Relaxed point defects in Mg2PtO4 (Cm)

Each is one defect in a periodic cell, named by the atoms that it adds and removes. Nearby atoms may have rearranged, and its site needn't be the most stable one. Unless it was free, the lattice is the bulk crystal's, which may come from another functional.

Mg in place of one O atom (Mg25O47Pt12, charge -2), loosely relaxed in r2SCAN:
84
Lattice="10.4294 0 -0.0047 -3.4859 0 9.8558 5.2147 -9.0953 -0.0024" pbc="T T T"
Mg 12.097 -9.041 0.469
Mg 6.907 -5.978 0.582
Mg 11.972 -3.247 0.637
O 13.927 -8.454 0.827
O 3.408 -2.622 1.025
O 0.828 -1.353 1.066
O 6.009 -7.631 1.211
O 11.132 -7.48 1.196
O 5.995 -4.321 1.236
O 8.791 -6.106 1.27
O 5.985 -1.572 1.276
O 8.652 -9.092 1.392
O 11.251 -4.782 1.443
O 8.738 -3.2 1.369
O 3.581 -5.957 1.468
Pt 9.562 -1.609 2.312
Pt 4.347 -7.576 2.444
Mg 6.934 -9.079 2.482
Pt 9.536 -7.615 2.473
Mg 6.994 -3.027 2.53
Pt 4.298 -1.49 2.494
Mg 12.251 -6.068 2.594
Pt 9.573 -4.639 2.569
Pt 4.448 -4.519 2.571
O -0.076 -0.113 3.32
O 7.891 -7.693 3.64
O 13.148 -7.543 3.624
O 10.398 -6.185 3.585
O 5.209 -2.935 3.589
O 7.982 -1.653 3.582
O 5.075 -0.014 3.636
O 2.822 -4.678 3.725
O 7.878 -4.487 3.651
O 2.641 -1.413 3.652
O 10.427 -3.563 3.973
O 5.236 -6.809 4.088
Mg 7.049 -0.067 4.295
Mg 7.003 -6.055 4.397
Mg 1.836 -3.117 4.378
Mg 8.595 -9.067 4.985
Mg 3.535 -6.07 5.006
Mg 8.724 -3.026 4.956
Mg 5.394 -8.546 5.093
Mg 10.548 -5.945 5.606
Mg 5.3 -3.007 5.619
O 9.555 -7.632 6.113
O 12.163 -9.031 6.245
O 1.93 -6.012 6.19
O 4.389 -4.664 6.225
O 7.125 -2.965 6.191
O 4.301 -1.35 6.187
O 6.912 -8.942 6.304
O 1.745 -2.97 6.342
O -0.801 -1.444 6.278
O 6.994 -5.972 6.363
O 9.545 -4.41 6.356
O 4.43 -7.529 6.505
Pt 10.421 -9.016 7.285
Mg 2.617 -7.463 7.33
Mg 7.96 -7.437 7.302
Mg 2.647 -4.537 7.34
Mg 7.792 -1.473 7.26
Mg 2.631 -1.445 7.343
Mg 7.844 -4.423 7.367
Pt 0.009 -2.967 7.383
Mg 5.232 -9.06 7.492
Pt 5.318 -5.985 7.533
O 8.684 -9.011 8.392
O 11.385 -7.601 8.45
O 3.535 -5.976 8.536
O 6.111 -1.285 8.541
O 8.544 -5.972 8.644
O 6.189 -4.549 8.637
O 0.903 -4.36 8.623
O 8.75 -2.837 8.581
O 0.873 -1.47 8.575
O -1.782 0 8.57
O 3.33 -2.968 8.652
Mg 10.385 -6.09 9.324
Mg 5.173 -2.938 9.259
Pt 1.724 -8.96 9.738
Pt 6.874 -6.088 9.748
Pt 1.721 -2.949 9.845
Mg -0.768 -1.128 9.775

Mg in place of one O atom (Mg25O47Pt12, charge -4), loosely relaxed in r2SCAN:
84
Lattice="10.4294 0 -0.0047 -3.4859 0 9.8558 5.2147 -9.0953 -0.0024" pbc="T T T"
Mg 12.127 -9.077 0.488
Mg 6.851 -5.924 0.687
Mg 12.018 -3.228 0.686
O 8.7 -6.556 0.895
O 3.462 -2.574 0.95
O 8.65 -9.084 1.192
O 6.024 -1.586 1.226
O 8.794 -0.003 1.198
O 5.99 -7.672 1.289
O 11.259 -7.514 1.257
O 5.977 -4.315 1.27
O 0.826 -1.39 1.25
O 3.538 -6.058 1.416
O 8.733 -3.017 1.421
O 11.209 -4.605 1.56
Pt 9.545 -7.616 2.395
Pt 4.332 -1.445 2.407
Mg 6.945 -9.075 2.532
Pt 4.33 -7.579 2.54
Mg 12.159 -6.027 2.533
Pt 4.342 -4.512 2.516
Mg 6.97 -3.015 2.537
Pt 9.583 -1.508 2.524
Pt 9.476 -4.572 2.566
O 5.148 -2.908 3.504
O 5.166 -9.087 3.563
O 10.316 -9.081 3.622
O 7.919 -7.677 3.565
O 13.094 -7.479 3.64
O 10.298 -6.153 3.559
O 7.909 -1.567 3.628
O 2.723 -1.375 3.588
O 2.69 -4.661 3.66
O 7.766 -4.425 3.697
O 5.182 -6.534 3.944
O 10.435 -2.547 3.95
Mg 12.219 -9.066 4.346
Mg 1.864 -3.022 4.33
Mg 7.008 -6.091 4.355
Mg 8.637 -9.048 4.95
Mg 3.499 -6.001 5.005
Mg 8.676 -3.005 4.955
Mg 5.277 -9.06 5.618
Mg 10.483 -6.015 5.595
Mg 5.283 -2.982 5.563
O 4.193 -4.434 6.052
O 7.097 -9.037 6.186
O 9.573 -7.672 6.172
O 1.845 -6.028 6.221
O 9.54 -4.386 6.208
O 7.085 -2.985 6.213
O 4.356 -1.328 6.173
O 12.152 -9.06 6.294
O 4.269 -7.527 6.298
O 6.999 -6.048 6.289
O 1.722 -3.009 6.296
O -0.916 -1.555 6.315
Pt 10.423 -9.052 7.348
Mg 2.558 -7.497 7.289
Mg 7.863 -7.529 7.306
Mg 2.687 -4.54 7.283
Mg 7.819 -4.5 7.313
Pt 0.022 -2.994 7.337
Mg 2.639 -1.453 7.275
Mg 7.771 -1.511 7.282
Pt 5.274 -6.127 7.374
O 8.706 -9.054 8.435
O 0.999 -1.596 8.499
O 11.355 -7.675 8.602
O 3.532 -6.169 8.589
O 8.654 -5.968 8.58
O 6.21 -4.685 8.575
O 0.985 -4.38 8.572
O 3.4 -3.061 8.632
O 8.752 -2.838 8.603
O 6.141 -1.349 8.603
O 3.407 -9.027 8.678
Mg 4.837 -7.722 9.196
Mg 5.253 -3.088 9.247
Mg 10.448 -6.008 9.254
Mg -0.656 -1.274 9.494
Pt 6.989 -6.231 9.697
Pt 1.781 -2.972 9.797
Pt 1.741 -9.061 9.851

Mg in place of one O atom (Mg25O47Pt12, charge +1, atomic moments summing to 1 μB), loosely relaxed in r2SCAN:
84
Lattice="10.4294 0 -0.0047 -3.4859 0 9.8558 5.2147 -9.0953 -0.0024" pbc="T T T"
Mg 6.894 -6.035 0.51
Mg 1.68 -3.061 0.513
Mg 6.898 0 0.523
O 5.965 -7.696 1.25
O 8.774 -5.93 1.173
O 11.184 -4.69 1.234
O 5.969 -4.406 1.236
O 3.559 -3.167 1.175
O 11.182 -7.478 1.254
O 5.967 -1.618 1.257
O 0.751 -1.4 1.252
O 8.812 -0.001 1.301
O 3.505 -6.087 1.363
O 8.72 -3.009 1.361
O 3.473 0 1.368
Pt 9.515 -4.559 2.44
Pt 4.3 -4.537 2.443
Pt 9.559 -7.698 2.532
Pt 4.307 -7.567 2.479
Mg 12.135 -6.1 2.497
Mg 6.92 -2.996 2.499
Pt 9.522 -1.529 2.477
Pt 4.344 -1.397 2.534
Mg 1.71 0 2.465
O 10.328 -6.076 3.52
O 5.113 -3.02 3.522
O 7.826 -7.694 3.602
O 13.086 -7.535 3.649
O 5.029 -6.052 3.592
O 2.646 -4.658 3.579
O 7.861 -4.438 3.577
O 10.245 -3.044 3.59
O 2.611 -1.403 3.604
O 7.872 -1.562 3.651
O -0.176 0 3.652
Mg 6.979 -6.052 4.302
Mg 1.764 -3.044 4.304
Mg 10.947 -9.09 4.576
Mg 8.404 -0.002 4.797
Mg 3.137 -0.001 4.933
Mg 3.361 -6.017 4.963
Mg 8.575 -3.079 4.96
Mg 10.476 -5.996 5.56
Mg 5.262 -3.098 5.562
Mg 0.241 0 5.819
O 9.705 -7.82 5.907
O 4.489 -1.276 5.911
O 4.269 -7.557 6.11
O -0.946 -1.538 6.112
O 6.958 0 6.126
O 1.825 -6.053 6.197
O 6.931 -6.12 6.25
O 4.316 -4.696 6.175
O 9.53 -4.399 6.173
O 7.04 -3.042 6.194
O 1.716 -2.975 6.252
O 1.953 0 6.366
Mg 2.574 -7.508 7.335
Pt 5.187 -6.109 7.313
Mg 2.591 -4.555 7.298
Mg 7.806 -4.54 7.295
Pt -0.027 -2.986 7.315
Mg 7.789 -1.587 7.333
Pt 5.247 0 7.29
Mg 7.867 -7.583 7.363
Mg 2.653 -1.512 7.365
O 3.483 -6.065 8.444
O 8.698 -3.03 8.442
O 3.604 0 8.445
O 6.105 -4.745 8.532
O 0.89 -4.351 8.534
O 11.322 -7.734 8.573
O 6.115 -7.467 8.575
O 8.535 -6.091 8.587
O 3.32 -3.005 8.589
O 0.9 -1.628 8.577
O 6.107 -1.362 8.576
O -1.95 0 8.566
Mg 10.386 -6.028 9.169
Mg 5.171 -3.068 9.171
Mg -0.086 0 9.215
Pt 6.932 -6.083 9.811
Pt 1.718 -3.013 9.813
Pt 6.938 0 9.816

Mg in place of one O atom (Mg25O47Pt12, charge -3, atomic moments summing to 1 μB), loosely relaxed in r2SCAN:
84
Lattice="10.4294 0 -0.0047 -3.4859 0 9.8558 5.2147 -9.0953 -0.0024" pbc="T T T"
Mg 12.099 -9.029 0.474
Mg 6.944 -5.985 0.565
Mg 11.978 -3.234 0.636
O 13.933 -8.457 0.831
O 3.419 -2.603 1.017
O 0.836 -1.34 1.069
O 6.017 -7.628 1.202
O 6.013 -4.32 1.22
O 11.189 -7.478 1.283
O 8.82 -6.102 1.295
O 5.991 -1.566 1.267
O 8.664 -9.075 1.393
O 8.754 -3.189 1.368
O 3.593 -5.953 1.46
O 11.303 -4.673 1.573
Pt 9.572 -1.598 2.316
Pt 4.353 -7.565 2.44
Mg 6.943 -9.075 2.474
Pt 9.549 -7.604 2.498
Mg 7.008 -3.022 2.518
Pt 4.308 -1.48 2.492
Mg 12.256 -6.049 2.6
Pt 9.588 -4.621 2.59
Pt 4.468 -4.518 2.559
O -0.064 -0.1 3.321
O 7.883 -7.689 3.641
O 13.162 -7.53 3.628
O 10.397 -6.174 3.613
O 7.862 -4.474 3.648
O 5.226 -2.925 3.566
O 7.985 -1.643 3.581
O 2.648 -1.412 3.646
O 5.085 -0.017 3.65
O 2.843 -4.672 3.709
O 10.417 -3.539 4.008
O 5.246 -6.777 4.067
Mg 7.062 -0.052 4.296
Mg 7.01 -6.038 4.391
Mg 1.847 -3.131 4.378
Mg 8.587 -9.065 4.985
Mg 3.552 -6.026 5.021
Mg 8.709 -3.023 4.97
Mg 5.425 -8.499 5.07
Mg 10.524 -5.945 5.626
Mg 5.286 -2.99 5.605
O 9.539 -7.641 6.125
O 12.142 -9.044 6.246
O 1.91 -6.012 6.178
O 4.312 -4.546 6.171
O 7.108 -2.972 6.199
O 4.287 -1.339 6.183
O 6.907 -8.96 6.288
O 6.986 -6.014 6.341
O 1.72 -2.972 6.345
O -0.826 -1.472 6.288
O 4.365 -7.579 6.431
O 9.517 -4.417 6.372
Pt 10.405 -9.024 7.293
Mg 2.594 -7.466 7.309
Mg 7.931 -7.449 7.324
Mg 2.667 -4.535 7.322
Mg 2.622 -1.459 7.337
Mg 7.779 -1.486 7.269
Mg 7.802 -4.462 7.374
Pt -0.005 -2.974 7.391
Mg 5.213 -9.047 7.468
Pt 5.292 -6.083 7.507
O 8.67 -9.028 8.397
O 11.377 -7.611 8.449
O 3.504 -6.019 8.52
O 8.573 -6.005 8.639
O 6.178 -4.625 8.637
O 0.911 -4.362 8.623
O 8.735 -2.844 8.587
O 0.866 -1.466 8.564
O 6.102 -1.295 8.55
O -1.791 -0.012 8.564
O 3.338 -2.976 8.65
Mg 5.194 -3.004 9.233
Mg 10.397 -6.087 9.318
Pt 1.725 -8.961 9.737
Pt 6.911 -6.159 9.765
Pt 1.73 -2.949 9.833
Mg -0.756 -1.112 9.77

Mg in place of one Pt atom (Mg25O48Pt11, charge -2), loosely relaxed in r2SCAN:
84
Lattice="10.4294 0 -0.0047 -3.4859 0 9.8558 5.2147 -9.0953 -0.0024" pbc="T T T"
Pt 5.239 -9.083 0.002
Mg 6.873 -6.114 0.546
Mg 1.701 -3.036 0.546
Mg 6.974 -0.006 0.556
O 11.213 -7.47 1.248
O 6.035 -7.719 1.259
O 8.829 -6.062 1.301
O 3.506 -6.029 1.346
O 11.218 -4.671 1.269
O 6.02 -4.43 1.261
O 3.613 -3.021 1.294
O 6.013 -1.639 1.267
O 0.794 -1.4 1.273
O 8.84 -0.027 1.281
O 8.718 -3.033 1.372
O 3.517 -0.002 1.39
Mg 6.918 -9.058 2.528
Mg 4.316 -7.574 2.533
Pt 9.553 -7.579 2.485
Mg 12.239 -6.108 2.505
Pt 4.343 -4.587 2.481
Pt 9.55 -4.536 2.481
Mg 6.966 -3.03 2.52
Pt 4.337 -1.517 2.488
Pt 9.549 -1.49 2.49
O 10.375 -6.053 3.539
O 7.914 -7.655 3.634
O 13.066 -7.487 3.62
O 5.099 -6.029 3.616
O 2.686 -4.625 3.609
O 7.905 -4.446 3.622
O 5.164 -3.03 3.556
O 10.279 -3.033 3.6
O 7.891 -1.602 3.622
O 2.689 -1.414 3.613
O -0.023 -0.046 3.583
O 5.057 -0.002 3.6
Mg 12.239 -9.045 4.341
Mg 6.947 -6.043 4.335
Mg 1.783 -3.025 4.341
Mg 3.395 -6.115 4.943
Mg 8.597 -9.092 4.992
Mg 8.604 -3.019 4.988
Mg 10.485 -6.073 5.623
Mg 5.25 -3.041 5.624
Mg 0.038 -0.015 5.586
O 9.54 -7.708 6.192
O 4.332 -7.462 6.209
O 1.845 -6.06 6.221
O 4.318 -4.676 6.204
O 9.544 -4.422 6.187
O 7.051 -3.037 6.207
O -0.899 -1.648 6.207
O 4.32 -1.391 6.194
O 1.833 -0.001 6.215
O 6.934 -6.067 6.283
O 1.712 -3.024 6.28
O 6.923 -0.008 6.289
Mg 2.601 -7.553 7.323
Mg 7.813 -7.61 7.314
Mg 2.603 -4.582 7.307
Mg 7.815 -4.523 7.308
Mg 2.596 -1.482 7.321
Mg 7.805 -1.542 7.329
Pt 5.204 -6.063 7.354
Pt -0.012 -3.034 7.357
Pt 5.202 -0.003 7.362
O 3.503 -6.057 8.484
O 8.712 -3.043 8.481
O 3.488 0.001 8.486
O 11.341 -7.725 8.608
O 6.138 -7.435 8.607
O 8.533 -6.066 8.598
O 6.14 -4.685 8.606
O 0.928 -4.402 8.6
O 3.316 -3.029 8.6
O 0.914 -1.662 8.613
O 6.122 -1.378 8.606
O -1.896 -0.002 8.609
Mg 5.168 -9.088 9.189
Mg 10.395 -6.054 9.233
Mg 5.175 -3.027 9.193
Pt 6.977 -6.063 9.83
Pt 1.76 -3.037 9.835

Pt in place of one O atom (Mg24O47Pt13, charge +2), loosely relaxed in r2SCAN:
84
Lattice="10.4294 0 -0.0047 -3.4859 0 9.8558 5.2147 -9.0953 -0.0024" pbc="T T T"
Mg 6.901 -6.041 0.534
Mg 1.687 -3.055 0.538
Mg 6.895 -0.001 0.59
O 6.009 -7.716 1.232
O 11.2 -4.69 1.242
O 5.985 -4.408 1.245
O 0.793 -1.381 1.236
O 11.197 -7.449 1.278
O 3.53 -6.073 1.349
O 8.803 -6.035 1.26
O 3.589 -3.06 1.266
O 8.743 -3.023 1.347
O 5.983 -1.648 1.282
O 8.84 -0.001 1.295
O 3.543 -0.001 1.42
Pt 4.342 -7.562 2.457
Pt 9.558 -7.608 2.533
Mg 12.161 -6.075 2.503
Pt 9.534 -4.552 2.456
Pt 4.32 -4.544 2.46
Mg 6.946 -3.023 2.506
Pt 4.344 -1.487 2.537
Pt 9.555 -1.535 2.454
Mg 1.744 -0.001 2.475
O 10.352 -6.037 3.547
O 7.849 -7.681 3.622
O 13.142 -7.482 3.604
O 5.051 -6.052 3.576
O 2.668 -4.645 3.592
O 7.883 -4.453 3.589
O 5.137 -3.059 3.552
O 10.265 -3.045 3.574
O 7.925 -1.615 3.608
O 2.634 -1.419 3.622
O -0.172 -0.001 3.641
Pt 10.784 -9.092 4.286
Mg 6.979 -6.046 4.323
Mg 1.763 -3.053 4.325
Mg 8.245 -0.001 4.692
Mg 3.373 -6.007 4.97
Mg 8.588 -3.091 4.968
Mg 3.11 -0.007 4.988
Mg 10.474 -6.029 5.582
Mg 5.258 -3.068 5.587
Mg 0.161 -0.002 5.785
O 6.78 -0.002 6.019
O 9.58 -7.767 6.086
O 4.236 -7.532 6.127
O -0.978 -1.567 6.13
O 4.356 -1.342 6.103
O 1.828 -6.044 6.202
O 4.317 -4.688 6.193
O 9.532 -4.412 6.191
O 7.043 -3.054 6.201
O 6.891 -6.116 6.27
O 1.675 -2.983 6.272
O 1.869 -0.001 6.387
Pt 5.167 -6.1 7.332
Mg 7.792 -4.552 7.307
Mg 2.577 -4.546 7.309
Pt -0.048 -3 7.335
Mg 7.781 -1.623 7.349
Pt 5.182 -0.003 7.332
Mg 7.812 -7.594 7.394
Mg 2.567 -7.475 7.351
Mg 2.598 -1.505 7.397
O 3.482 -6.053 8.468
O 8.696 -3.046 8.467
O -1.966 -0.002 8.512
O 3.563 -0.001 8.509
O 11.316 -7.735 8.562
O 6.083 -7.455 8.604
O 8.51 -6.076 8.593
O 6.088 -4.746 8.557
O 0.874 -4.352 8.561
O 3.294 -3.024 8.597
O 0.868 -1.644 8.606
O 6.1 -1.363 8.567
Mg 10.373 -6.041 9.165
Mg 5.158 -3.058 9.166
Mg -0.102 -0.002 9.229
Pt 6.935 -6.084 9.824
Pt 1.72 -3.015 9.827
Pt 6.955 -0.001 9.802

Pt in place of one O atom (Mg24O47Pt13, charge +4), loosely relaxed in r2SCAN:
84
Lattice="10.4294 0 -0.0047 -3.4859 0 9.8558 5.2147 -9.0953 -0.0024" pbc="T T T"
Mg 6.92 -6.036 0.541
Mg 1.705 -3.06 0.543
Mg 6.917 0 0.477
O 5.981 -7.685 1.242
O 0.767 -1.411 1.245
O 11.222 -7.481 1.291
O 8.851 -6.071 1.293
O 11.208 -4.706 1.256
O 5.993 -4.39 1.259
O 3.636 -3.025 1.295
O 6.007 -1.615 1.294
O 8.808 0 1.319
O 3.512 -6.059 1.41
O 8.727 -3.037 1.408
O 3.451 0 1.484
Pt 4.348 -7.573 2.477
Pt 9.521 -7.573 2.496
Mg 12.197 -6.104 2.542
Pt 4.342 -4.547 2.485
Pt 9.557 -4.549 2.483
Mg 6.982 -2.992 2.545
Pt 4.307 -1.523 2.499
Pt 9.564 -1.523 2.474
Mg 1.709 0 2.555
O 10.383 -6.073 3.544
O 5.168 -3.023 3.546
O -0.058 0 3.528
O 5.066 -6.06 3.601
O 2.684 -4.648 3.605
O 7.899 -4.448 3.603
O 10.28 -3.036 3.598
O 4.988 0 3.576
O 7.878 -7.674 3.653
O 2.663 -1.421 3.656
O 13.219 -7.596 3.774
O 8.004 -1.499 3.776
Mg 6.735 -0.001 4.289
Mg 7.001 -6.054 4.362
Mg 1.786 -3.042 4.364
Mg 3.482 0 4.896
Mg 3.417 -5.954 4.965
Mg 8.632 -3.142 4.963
Mg -1.342 -0.001 5.035
Mg 10.539 -6.062 5.621
Mg 5.324 -3.034 5.624
O 9.551 -7.74 6.126
O 4.337 -1.355 6.129
O 1.926 -6.09 6.21
O 4.407 -4.684 6.213
O 9.622 -4.412 6.21
O 7.14 -3.006 6.208
O 7.076 0 6.214
O 4.544 -7.632 6.253
O 7.01 -6.117 6.318
O 1.795 -2.979 6.321
O -0.672 -1.464 6.256
Pt 0.437 -0.001 7.104
Mg 2.661 -4.607 7.341
Mg 7.875 -4.489 7.337
Pt 5.26 0 7.301
Mg 2.591 -7.53 7.399
Mg 8.071 -7.414 7.419
Pt 5.272 -6.065 7.369
Pt 0.057 -3.032 7.37
Mg 2.856 -1.682 7.421
Mg 7.805 -1.566 7.396
O 3.518 -0.001 8.355
O 3.563 -6.089 8.481
O 8.777 -3.009 8.478
O 11.332 -7.729 8.589
O 6.149 -7.558 8.556
O 6.177 -4.729 8.589
O 0.962 -4.367 8.591
O 0.933 -1.539 8.56
O 6.117 -1.367 8.591
O -1.95 -0.001 8.627
O 8.613 -6 8.675
O 3.398 -3.097 8.678
Mg 10.472 -6.032 9.237
Mg 5.256 -3.064 9.24
Mg -0.217 0 9.458
Pt 7.014 -6.082 9.841
Pt 1.8 -3.013 9.845
Pt 6.932 0 9.835

Pt in place of one O atom (Mg24O47Pt13, charge -2), loosely relaxed in r2SCAN:
84
Lattice="10.4294 0 -0.0047 -3.4859 0 9.8558 5.2147 -9.0953 -0.0024" pbc="T T T"
Pt 10.475 -6.106 -0.002
Mg 12.07 -9.046 0.472
Mg 6.924 -6.084 0.531
Mg 1.627 -3.157 0.59
O 3.434 -2.501 0.94
O 5.984 -4.394 1.185
O 5.989 -1.585 1.23
O 0.79 -1.392 1.225
O 5.994 -7.72 1.273
O 11.275 -7.44 1.33
O 8.849 -6.076 1.334
O 8.769 -0.024 1.267
O 8.689 -9.044 1.428
O 3.555 -6.105 1.401
O 11.256 -4.648 1.407
O 8.715 -3.073 1.352
Pt 4.343 -7.607 2.531
Pt 9.585 -7.583 2.513
Pt 9.548 -4.552 2.503
Pt 4.365 -4.55 2.456
Mg 6.919 -3.056 2.473
Pt 4.311 -1.477 2.454
Pt 9.528 -1.545 2.454
Mg 6.933 -9.058 2.574
Mg 12.246 -6.043 2.551
O 5.157 -2.99 3.504
O 7.942 -7.668 3.634
O 13.117 -7.505 3.644
O 10.39 -6.05 3.579
O 7.869 -4.463 3.613
O 10.277 -3.032 3.602
O 7.883 -1.636 3.584
O 2.674 -1.407 3.616
O -0.082 -0.082 3.561
O 5.097 -0.016 3.638
O 2.732 -4.652 3.655
O 5.197 -6.549 3.924
Mg 1.83 -3.055 4.311
Mg 7.018 -0.008 4.328
Mg 7.006 -6.092 4.378
Mg 8.652 -9.093 4.957
Mg 3.485 -6.053 4.987
Mg 8.596 -3.025 4.971
Mg 5.27 -9.003 5.623
Mg 10.513 -6.012 5.626
Mg 5.271 -3.015 5.557
O 9.618 -7.683 6.127
O 12.173 -9.064 6.249
O 7.098 -9.039 6.157
O 1.868 -6.025 6.2
O 4.325 -4.585 6.178
O 9.528 -4.392 6.206
O 1.705 -2.996 6.248
O 7.061 -3.003 6.213
O -0.89 -1.594 6.151
O 4.353 -1.371 6.162
O 4.28 -7.459 6.282
O 6.967 -6.016 6.317
Mg 7.972 -7.514 7.226
Pt 10.448 -9.079 7.314
Mg 2.597 -7.507 7.331
Mg 2.626 -4.538 7.29
Mg 7.805 -4.483 7.339
Pt -0.001 -2.972 7.312
Mg 7.797 -1.491 7.259
Mg 2.626 -1.444 7.278
Pt 5.199 -6.051 7.376
O 8.758 -9.065 8.419
O 3.469 -6.001 8.478
O 8.754 -2.843 8.527
O 0.953 -1.55 8.499
O 3.254 -9.075 8.597
Pt 5.977 -8.032 8.638
O 11.333 -7.7 8.589
O 8.582 -5.999 8.634
O 6.163 -4.703 8.639
O 0.911 -4.345 8.561
O 3.331 -3.019 8.584
O 6.11 -1.364 8.581
Mg 10.442 -6.019 9.241
Mg 5.174 -3.053 9.159
Mg -0.621 -0.966 9.588
Pt 12.131 -9.083 9.821
Pt 1.74 -2.965 9.783

Pt in place of one O atom (Mg24O47Pt13, charge -4), loosely relaxed in r2SCAN:
84
Lattice="10.4294 0 -0.0047 -3.4859 0 9.8558 5.2147 -9.0953 -0.0024" pbc="T T T"
Pt 10.452 -6.093 0.029
Mg 12.08 -9.008 0.431
Mg 6.964 -6.03 0.508
Mg 1.566 -3.102 0.694
O 13.917 -8.539 0.857
O 3.451 -2.556 0.942
O 0.788 -1.3 1.144
O 6.01 -7.634 1.228
O 6.08 -4.369 1.221
O 6.035 -1.584 1.202
O 8.679 -9.041 1.312
O 11.259 -7.43 1.332
O 3.596 -5.987 1.421
O 8.835 -6.039 1.352
O 8.778 -3.13 1.384
O 11.294 -4.641 1.477
Pt 9.573 -1.562 2.423
Pt 4.339 -1.465 2.408
Mg 6.906 -9.066 2.51
Pt 4.345 -7.578 2.469
Pt 9.573 -7.598 2.494
Pt 4.467 -4.519 2.503
Mg 7.021 -3.043 2.505
Mg 12.271 -6.026 2.572
Pt 9.592 -4.582 2.602
O 5.224 -2.922 3.509
O -0.089 -0.058 3.495
O 7.924 -7.697 3.601
O 13.127 -7.515 3.61
O 10.408 -6.154 3.603
O 7.941 -1.668 3.632
O 2.682 -1.426 3.559
O 5.107 -0.023 3.612
O 2.822 -4.645 3.65
O 7.882 -4.508 3.675
O 5.216 -6.653 3.975
O 10.43 -3.529 4.033
Mg 1.857 -3.104 4.335
Mg 7.061 -0.041 4.283
Mg 6.992 -6.129 4.396
Mg 8.62 -9.089 4.932
Mg 3.522 -6.056 4.95
Mg 8.681 -3.07 4.988
Mg 5.244 -8.991 5.558
Mg 10.483 -5.963 5.612
Mg 5.299 -2.991 5.552
O 7.064 -9.055 6.126
O 9.538 -7.659 6.125
O 1.866 -5.997 6.12
O 4.325 -4.551 6.117
O 4.327 -1.366 6.145
O 12.152 -9.067 6.23
O 7.077 -3.015 6.238
O -0.875 -1.614 6.196
O 4.237 -7.465 6.272
O 1.718 -3.009 6.287
O 6.91 -6.06 6.35
O 9.455 -4.474 6.366
Mg 2.63 -4.53 7.25
Mg 7.805 -1.494 7.244
Pt 10.412 -9.049 7.28
Mg 7.816 -7.575 7.279
Mg 2.555 -7.473 7.254
Pt 0.004 -3.026 7.348
Mg 2.605 -1.447 7.257
Pt 5.127 -6.042 7.367
Mg 7.752 -4.522 7.373
O 8.689 -9.066 8.369
O 11.362 -7.633 8.444
O 3.379 -5.971 8.439
O 1.009 -1.664 8.489
O 6.134 -1.306 8.55
O 3.419 -9.038 8.584
O 8.537 -6.063 8.648
O 0.929 -4.4 8.586
O 3.385 -3.031 8.59
O 8.755 -2.831 8.593
O 6.119 -4.7 8.651
Pt 5.418 -7.86 9.044
Mg 5.218 -3.007 9.229
Mg 10.396 -6.094 9.282
Mg -0.604 -1.184 9.47
Pt 1.729 -8.963 9.757
Pt 1.792 -3.007 9.788

Pt in place of one O atom (Mg24O47Pt13, charge +1, atomic moments summing to 0.9 μB), loosely relaxed in r2SCAN:
84
Lattice="10.4294 0 -0.0047 -3.4859 0 9.8558 5.2147 -9.0953 -0.0024" pbc="T T T"
Mg 6.901 -6.039 0.519
Mg 1.687 -3.058 0.523
Mg 6.899 -0.001 0.604
O 6.03 -7.719 1.226
O 8.788 -6.014 1.248
O 11.203 -4.686 1.243
O 5.988 -4.411 1.247
O 0.813 -1.378 1.229
O 11.2 -7.442 1.276
O 3.537 -6.077 1.346
O 3.573 -3.08 1.254
O 8.751 -3.019 1.343
O 5.984 -1.654 1.28
O 8.855 0 1.296
O 3.55 -0.001 1.421
Pt 4.364 -7.558 2.455
Pt 9.566 -7.6 2.533
Mg 12.165 -6.079 2.506
Pt 9.535 -4.55 2.453
Pt 4.321 -4.545 2.456
Mg 6.95 -3.019 2.509
Pt 4.351 -1.495 2.539
Pt 9.577 -1.538 2.453
Mg 1.76 -0.001 2.483
O 10.354 -6.031 3.549
O 7.859 -7.682 3.632
O 13.167 -7.474 3.595
O 5.066 -6.048 3.577
O 2.669 -4.644 3.589
O 7.884 -4.454 3.587
O 5.139 -3.065 3.553
O 10.28 -3.048 3.574
O 7.95 -1.622 3.599
O 2.642 -1.418 3.632
O -0.152 -0.001 3.634
Pt 10.775 -9.093 4.233
Mg 6.99 -6.048 4.332
Mg 1.773 -3.052 4.336
Mg 8.214 0 4.684
Mg 3.374 -6.009 4.969
Mg 8.588 -3.09 4.967
Mg 3.134 -0.007 5.016
Mg 10.458 -6.047 5.593
Mg 5.242 -3.05 5.598
Mg 0.153 -0.002 5.776
O 6.758 -0.003 6.016
O 9.534 -7.742 6.147
O 4.231 -7.535 6.12
O -0.983 -1.565 6.123
O 1.82 -6.049 6.192
O 4.308 -4.684 6.186
O 9.523 -4.416 6.184
O 7.035 -3.05 6.19
O 4.311 -1.368 6.165
O 6.899 -6.115 6.271
O 1.682 -2.985 6.274
O 1.855 -0.002 6.391
Mg 2.56 -7.479 7.341
Pt 5.162 -6.1 7.329
Mg 2.572 -4.55 7.301
Mg 7.787 -4.549 7.298
Pt -0.053 -3 7.333
Mg 7.774 -1.62 7.339
Pt 5.172 -0.004 7.345
Mg 7.81 -7.591 7.392
Mg 2.595 -1.509 7.397
O 3.462 -6.052 8.46
O 8.675 -3.048 8.459
O -1.956 -0.002 8.506
O 3.558 -0.001 8.53
O 11.325 -7.729 8.566
O 6.083 -7.454 8.609
O 8.508 -6.075 8.6
O 6.082 -4.743 8.555
O 0.867 -4.355 8.56
O 3.291 -3.026 8.605
O 0.867 -1.645 8.613
O 6.109 -1.369 8.571
Mg 10.372 -6.045 9.157
Mg 5.156 -3.054 9.159
Mg -0.096 -0.001 9.23
Pt 6.931 -6.076 9.825
Pt 1.716 -3.022 9.829
Pt -3.465 -0.001 9.8
